Relaxed structures: I-4 ZnAl2Te4(100) on Pm-3m BaSnO3(110)

1 cell of ZnAl2Te4(100) on 3 of BaSnO3(110), with [010] along [1-10]; the film is strained by +4.5% and −2.9% in the plane and −0.6% along its normal. The learned potential PET-MAD placed the film on the substrate, for up to three pairs of terminations. DFT then relaxed up to 6 Å on each side of the interface, with the rest of the substrate held and the rest of the film rigid, and the same atoms of each slab alone.

The interface (12 Al, 21 Ba, 63 O, 21 Sn, 24 Te and 6 Zn atoms), relaxed in r2SCAN+rVV10:
147
Lattice="0 5.8312 0 -12.3698 0 0 0 0 53.76" pbc="T T F"
O -10.307 4.471 7.335
O -6.184 4.471 7.335
O -2.061 4.471 7.335
Ba -8.245 5.684 8.344
Ba -4.122 5.684 8.344
Ba 0.001 5.684 8.344
O -8.245 2.621 8.488
O -4.122 2.621 8.488
O 0.001 2.621 8.488
Sn -10.307 2.974 8.585
Sn -6.183 2.974 8.585
Sn -2.06 2.974 8.585
O -10.308 1.304 9.783
O -6.185 1.304 9.783
O -2.061 1.304 9.783
O -10.312 4.23 10.156
O -6.188 4.23 10.156
O -2.065 4.23 10.156
O -8.247 0.017 11.415
O -4.124 0.017 11.415
O -0.001 0.017 11.415
Sn -10.309 5.826 11.419
Sn -6.185 5.826 11.419
Sn -2.062 5.826 11.419
Ba -8.249 2.889 11.465
Ba -4.126 2.889 11.465
Ba -0.003 2.889 11.465
O -10.308 1.458 12.888
O -6.185 1.458 12.888
O -2.062 1.458 12.888
O -10.308 4.373 12.888
O -6.185 4.373 12.888
O -2.062 4.373 12.888
Ba -8.246 0 14.345
Ba -4.123 0 14.345
Ba 0 0 14.345
Sn -10.308 2.916 14.345
O -8.246 2.916 14.345
Sn -6.185 2.916 14.345
O -4.123 2.916 14.345
Sn -2.062 2.916 14.345
O 0 2.916 14.345
O -10.308 1.458 15.803
O -6.185 1.458 15.803
O -2.062 1.458 15.803
O -10.308 4.373 15.803
O -6.185 4.373 15.803
O -2.062 4.373 15.803
Sn -10.308 0 17.261
O -8.246 0 17.261
Sn -6.185 0 17.261
O -4.123 0 17.261
Sn -2.062 0 17.261
O 0 0 17.261
Ba -8.246 2.916 17.261
Ba -4.123 2.916 17.261
Ba 0 2.916 17.261
O -10.308 1.458 18.719
O -6.185 1.458 18.719
O -2.062 1.458 18.719
O -10.308 4.373 18.719
O -6.185 4.373 18.719
O -2.062 4.373 18.719
Ba -8.246 0 20.177
Ba -4.123 0 20.177
Ba 0 0 20.177
Sn -10.308 2.916 20.177
O -8.246 2.916 20.177
Sn -6.185 2.916 20.177
O -4.123 2.916 20.177
Sn -2.062 2.916 20.177
O 0 2.916 20.177
O -10.308 1.458 21.634
O -6.185 1.458 21.634
O -2.062 1.458 21.634
O -10.308 4.373 21.634
O -6.185 4.373 21.634
O -2.062 4.373 21.634
O -4.133 0.055 23.001
Ba -4.118 2.9 23.045
Sn -6.152 0.01 23.097
Sn -2.103 0.012 23.076
O -0.039 0.005 23.112
Ba -12.362 2.889 23.105
Ba -8.285 2.882 23.113
Sn -10.321 5.797 23.096
O -8.206 5.755 23.141
O -2.175 4.302 24.397
O -10.257 1.376 24.539
O -6.178 1.435 24.644
O -10.378 4.308 24.564
O -5.93 4.471 24.641
O -2.169 1.38 24.67
O -8.083 3.083 25.868
Ba -8.294 5.792 25.888
Ba -0.091 5.813 25.878
O -0.149 2.716 26.007
Sn -6.111 3.009 25.999
Sn -2.115 3.063 25.983
O -4.132 2.634 26.186
Sn -10.356 2.887 26.16
Ba -4.088 5.799 26.199
O -2.094 4.599 27.206
O -10.351 4.892 27.323
O -5.939 4.194 27.77
Te -8.095 1.912 28.703
Te -11.173 5.47 28.984
Al -6.286 3.597 29.359
Zn -12.125 3.541 30.387
Al -9.155 0.455 30.451
Te -4.627 2.032 31.064
Te -1.764 4.946 31.321
Te -7.537 4.626 31.521
Te -10.782 1.979 31.878
Zn -6.152 0.632 32.806
Al -3.252 3.38 32.872
Al -0.184 0.426 32.986
Te -7.896 2.068 34.344
Te -10.845 4.8 34.329
Te -1.716 1.875 34.474
Te -4.654 4.955 34.497
Al -9.371 0.511 35.898
Al -6.271 3.423 35.908
Zn -0.1 3.422 35.909
Te -4.66 1.884 37.315
Te -1.711 4.984 37.33
Te -10.839 2.04 37.483
Te -7.901 4.79 37.46
Zn -6.285 0.506 38.895
Al -0.086 0.508 38.894
Al -3.186 3.427 38.885
Te -7.896 2.068 40.316
Te -10.845 4.8 40.301
Te -1.716 1.875 40.446
Te -4.654 4.955 40.469
Al -9.352 0.497 41.875
Al -6.282 3.419 41.881
Zn -0.073 3.424 41.873
Te -4.563 1.958 43.21
Te -1.806 4.886 43.22
Te -10.818 2.034 43.511
Te -7.884 4.799 43.478
Al -0.576 0.906 44.474
Zn -5.752 0.105 44.554
Al -3.248 3.453 45.036
Te -1.588 2.038 46.464
Te -4.766 4.803 46.555

The strained slab of I-4 ZnAl2Te4(100) alone (12 Al, 24 Te and 6 Zn atoms), relaxed in r2SCAN+rVV10:
42
Lattice="0 5.8312 0 -12.3698 0 0 0 0 32" pbc="T T F"
Te -11.462 4.685 6.832
Te -8.257 1.606 6.932
Al -9.929 0.192 8.345
Zn -0.054 3.524 8.83
Al -7.264 2.752 8.916
Te -5.122 1.626 9.879
Te -2.19 4.687 9.91
Te -11.236 1.679 10.181
Te -8.474 4.61 10.168
Zn -6.74 0.231 11.53
Al -0.592 0.235 11.514
Al -3.66 3.161 11.509
Te -8.387 1.791 12.945
Te -11.336 4.522 12.93
Te -2.208 1.597 13.075
Te -5.145 4.678 13.098
Al -9.862 0.234 14.499
Al -6.762 3.146 14.509
Zn -0.592 3.144 14.51
Te -5.151 1.607 15.916
Te -2.203 4.706 15.931
Te -11.33 1.762 16.084
Te -8.392 4.513 16.061
Zn -6.777 0.229 17.496
Al -0.577 0.231 17.495
Al -3.677 3.15 17.485
Te -8.387 1.791 18.917
Te -11.336 4.522 18.901
Te -2.208 1.597 19.047
Te -5.145 4.678 19.07
Al -9.844 0.22 20.476
Al -6.773 3.142 20.482
Zn -0.565 3.146 20.474
Te -5.055 1.68 21.811
Te -2.298 4.609 21.821
Te -11.309 1.757 22.112
Te -8.376 4.521 22.079
Al -1.067 0.628 23.075
Zn -6.244 5.659 23.155
Al -3.74 3.176 23.637
Te -2.079 1.76 25.065
Te -5.257 4.526 25.156
